Relaxed structures: ZrRh6Ge4

The amount of Sn in ZrRh6Ge4 was varied, by putting it in place of one Ge atom (6-fold site) in cells of 33, 22 and 11 atoms. In each cell the atoms and the lattice relaxed.

ZrRh6Ge4 (P-6m2), relaxed in LDA (VASP):
{"group": "P-6m2", "cell": {"a": 7.081, "c": 3.712}, "sites": [["Ge", "1c", "1/3", "2/3", 0], ["Ge", "3k", 0.3901, 0.1951, 0.5], ["Rh", "3j", 0.5333, 0.0666, 0], ["Rh", "3k", 0.1954, 0.3908, 0.5], ["Zr", "1a", 0, 0, 0]]}

ZrRh6Ge4 (P-6m2), relaxed in HSE06 (our DFT code):
{"group": "P-6m2", "cell": {"a": 7.14, "c": 3.701}, "sites": [["Ge", "1c", "1/3", "2/3", 0], ["Ge", "3k", 0.3926, 0.1963, 0.5], ["Rh", "3j", 0.5329, 0.0659, 0], ["Rh", "3k", 0.1942, 0.3883, 0.5], ["Zr", "1a", 0, 0, 0]]}

Sn substituting for Ge (6-fold site) in ZrRh6Ge4 (P-6m2), 8.33% Sn, relaxed in r2SCAN (our DFT code):
33
Lattice="7.1738 0.0159 -3.7649 -3.5995 -6.2346 -3.7627 -3.5731 6.2206 -3.7649" pbc="T T T"
Zr 0.19 -0.076 -7.597
Rh -3.663 0.391 -7.575
Rh 1.428 -3.326 -7.527
Ge 3.566 -2.088 -7.524
Rh 3.489 0.409 -7.485
Rh 2.155 2.94 -7.537
Ge -1.493 -4.99 -5.654
Rh -3.609 -3.827 -5.657
Ge -0.026 -2.43 -5.666
Rh 5.059 -1.2 -5.669
Ge -5.073 1.226 -5.658
Ge 5.079 1.215 -5.673
Rh 0.073 2.547 -5.658
Rh -1.506 5.029 -5.662
Ge 1.488 -5.004 -5.619
Rh 3.57 -3.779 -5.624
Rh -2.168 -1.334 -5.635
Rh -5.107 -1.208 -5.631
Rh 2.081 -1.2 -5.646
Sn -2.05 1.185 -5.646
Ge 2.092 1.24 -5.627
Ge -3.597 3.782 -5.634
Ge 3.576 3.79 -5.638
Rh 1.511 5.041 -5.635
Rh -1.467 -3.334 -3.756
Rh 1.392 -3.224 -3.808
Ge 3.592 -2.042 -3.769
Rh 3.596 0.428 -3.766
Rh 2.167 2.906 -3.765
Ge 0.013 4.15 -3.765
Zr -3.559 6.213 -3.765
Zr 0.162 -0.124 -3.695
Rh -2.169 2.979 -3.718

Sn substituting for Ge (6-fold site) in ZrRh6Ge4 (P-6m2), 8.33% Sn, relaxed in PBEsol (our DFT code):
33
Lattice="7.1334 0.0142 -3.7535 -3.5782 -6.1975 -3.7518 -3.5544 6.1848 -3.7535" pbc="T T T"
Zr 0.167 -0.071 -7.571
Rh 1.422 -3.31 -7.504
Ge 3.546 -2.077 -7.5
Rh -3.643 0.389 -7.549
Rh 3.473 0.405 -7.464
Rh 2.144 2.921 -7.514
Rh 5.026 -1.198 -5.653
Ge 5.045 1.21 -5.657
Ge -1.484 -4.963 -5.639
Ge 1.476 -4.973 -5.602
Rh -3.588 -3.795 -5.642
Rh 3.551 -3.752 -5.606
Ge -0.021 -2.415 -5.648
Rh -2.155 -1.329 -5.618
Rh -5.067 -1.209 -5.614
Rh 2.081 -1.2 -5.629
Ge -5.046 1.215 -5.638
Sn -2.038 1.178 -5.629
Ge 2.082 1.227 -5.611
Rh 0.074 2.532 -5.64
Ge -3.575 3.764 -5.621
Ge 3.557 3.768 -5.62
Rh -1.486 4.994 -5.645
Rh 1.494 5.007 -5.617
Rh 1.386 -3.208 -3.794
Ge 3.572 -2.031 -3.758
Rh 3.579 0.425 -3.754
Rh 2.155 2.888 -3.753
Ge 0.009 4.127 -3.753
Zr -3.544 6.179 -3.753
Rh -1.457 -3.316 -3.745
Zr 0.146 -0.108 -3.687
Rh -2.157 2.961 -3.709

Sn substituting for Ge (6-fold site) in ZrRh6Ge4 (P-6m2), 8.33% Sn, relaxed in HSE06 (our DFT code):
33
Lattice="7.1537 0.0181 -3.7355 -3.5915 -6.2207 -3.7336 -3.5612 6.2043 -3.7355" pbc="T T T"
Rh 1.424 -3.315 -7.468
Ge 3.555 -2.082 -7.467
Zr 0.185 -0.08 -7.536
Rh -3.653 0.384 -7.514
Rh 2.148 2.936 -7.48
Rh 3.48 0.405 -7.428
Ge -1.476 -4.97 -5.609
Ge 1.472 -4.987 -5.573
Rh -3.598 -3.82 -5.613
Rh 3.558 -3.771 -5.58
Ge -0.027 -2.441 -5.62
Rh -2.156 -1.328 -5.591
Rh -5.1 -1.204 -5.587
Rh 2.071 -1.195 -5.602
Rh 5.046 -1.194 -5.624
Ge -5.049 1.228 -5.613
Sn -2.049 1.184 -5.602
Ge 2.101 1.246 -5.585
Ge 5.056 1.221 -5.631
Rh 0.073 2.533 -5.613
Ge -3.587 3.76 -5.592
Ge 3.567 3.765 -5.595
Rh -1.506 5.02 -5.618
Rh 1.51 5.028 -5.591
Rh 1.39 -3.215 -3.777
Rh -1.468 -3.327 -3.724
Ge 3.581 -2.036 -3.738
Zr 0.163 -0.118 -3.668
Rh 3.584 0.426 -3.737
Rh 2.159 2.902 -3.735
Rh -2.158 2.973 -3.691
Ge 0.014 4.14 -3.735
Zr -3.55 6.198 -3.735

Sn substituting for Ge (6-fold site) in ZrRh6Ge4 (P-6m2), 12.5% Sn, relaxed in r2SCAN (our DFT code):
{"group": "Amm2", "cell": {"a": 7.522, "b": 7.237, "c": 12.451}, "sites": [["Ge", "2b", 0.5, 0, 0.8067], ["Ge", "4c", 0.2521, 0, 0.3336], ["Ge", "4d", 0, 0.2069, 0.5974], ["Ge", "4e", 0.5, 0.2021, 0.5942], ["Rh", "2a", 0, 0, 0.1934], ["Rh", "2b", 0.5, 0, 0.1903], ["Rh", "4c", 0.2499, 0, 0.5325], ["Rh", "4d", 0, 0.1938, 0.404], ["Rh", "4e", 0.5, 0.2072, 0.4002], ["Rh", "8f", 0.2572, 0.2079, 0.728], ["Sn", "2a", 0, 0, 0.8074], ["Zr", "4c", 0.2553, 0, 0.0165]]}

Sn substituting for Ge (6-fold site) in ZrRh6Ge4 (P-6m2), 12.5% Sn, relaxed in PBEsol (our DFT code):
{"group": "Amm2", "cell": {"a": 7.498, "b": 7.189, "c": 12.393}, "sites": [["Ge", "2b", 0.5, 0, 0.8061], ["Ge", "4c", 0.2521, 0, 0.3334], ["Ge", "4d", 0, 0.2069, 0.5977], ["Ge", "4e", 0.5, 0.2029, 0.5942], ["Rh", "2a", 0, 0, 0.1946], ["Rh", "2b", 0.5, 0, 0.1917], ["Rh", "4c", 0.25, 0, 0.5325], ["Rh", "4d", 0, 0.1935, 0.4041], ["Rh", "4e", 0.5, 0.2067, 0.4], ["Rh", "8f", 0.257, 0.2078, 0.7279], ["Sn", "2a", 0, 0, 0.8076], ["Zr", "4c", 0.2546, 0, 0.0158]]}

Sn substituting for Ge (6-fold site) in ZrRh6Ge4 (P-6m2), 12.5% Sn, relaxed in HSE06 (our DFT code):
{"group": "Amm2", "cell": {"a": 7.454, "b": 7.226, "c": 12.418}, "sites": [["Ge", "2a", 0, 0, 0.8058], ["Ge", "4c", 0.248, 0, 0.3336], ["Ge", "4d", 0, 0.2001, 0.595], ["Ge", "4e", 0.5, 0.2051, 0.5977], ["Rh", "2a", 0, 0, 0.1894], ["Rh", "2b", 0.5, 0, 0.1926], ["Rh", "4c", 0.2501, 0, 0.5324], ["Rh", "4d", 0, 0.2075, 0.4006], ["Rh", "4e", 0.5, 0.1945, 0.404], ["Rh", "8f", 0.2431, 0.2083, 0.7283], ["Sn", "2b", 0.5, 0, 0.8072], ["Zr", "4c", 0.2446, 0, 0.016]]}

Sn substituting for Ge (6-fold site) in ZrRh6Ge4 (P-6m2), 25% Sn, relaxed in r2SCAN (our DFT code):
11
Lattice="0 0 3.7703 7.2536 0.0647 0 3.6828 6.3788 0" pbc="T T T"
Rh 3.467 0.405 0
Rh 2.199 2.983 0
Rh 5.065 3.173 0
Ge 7.304 4.288 0
Zr 3.978 6.208 0
Ge 2.117 1.304 1.885
Sn 5.183 1.26 1.885
Rh 7.319 2.64 1.885
Ge 3.612 3.894 1.885
Rh 8.739 5.099 1.885
Rh 5.736 5.193 1.885

Sn substituting for Ge (6-fold site) in ZrRh6Ge4 (P-6m2), 25% Sn, relaxed in PBEsol (our DFT code):
11
Lattice="0 0 3.7581 7.2115 0.0595 0 3.6573 6.3346 0" pbc="T T T"
Rh 3.451 0.401 0
Rh 2.186 2.961 0
Rh 5.036 3.145 0
Ge 7.255 4.258 0
Zr 3.927 6.179 0
Sn 5.15 1.25 1.879
Ge 2.104 1.287 1.879
Rh 7.277 2.619 1.879
Ge 3.595 3.869 1.879
Rh 5.714 5.147 1.879
Rh 8.685 5.058 1.879

Sn substituting for Ge (6-fold site) in ZrRh6Ge4 (P-6m2), 25% Sn, relaxed in LDA (VASP):
11
Lattice="0 0 3.7419 7.1784 0.0538 0 3.6358 6.2974 0" pbc="T T T"
Rh 3.438 0.4 0
Rh 2.172 2.944 0
Rh 5.009 3.12 0
Ge 7.217 4.23 0
Zr 3.905 6.142 0
Sn 5.128 1.238 1.871
Ge 2.09 1.278 1.871
Rh 7.239 2.597 1.871
Ge 3.574 3.849 1.871
Rh 8.642 5.028 1.871
Rh 5.687 5.113 1.871

Sn substituting for Ge (6-fold site) in ZrRh6Ge4 (P-6m2), 25% Sn, relaxed in HSE06 (our DFT code):
11
Lattice="0 0 3.7363 7.2372 0.0676 0 3.6771 6.369 0" pbc="T T T"
Rh 3.461 0.403 0
Rh 2.193 2.98 0
Rh 5.059 3.17 0
Ge 7.289 4.283 0
Zr 3.967 6.202 0
Ge 2.125 1.313 1.868
Sn 5.169 1.262 1.868
Rh 7.304 2.634 1.868
Ge 3.603 3.873 1.868
Rh 8.725 5.096 1.868
Rh 5.715 5.192 1.868
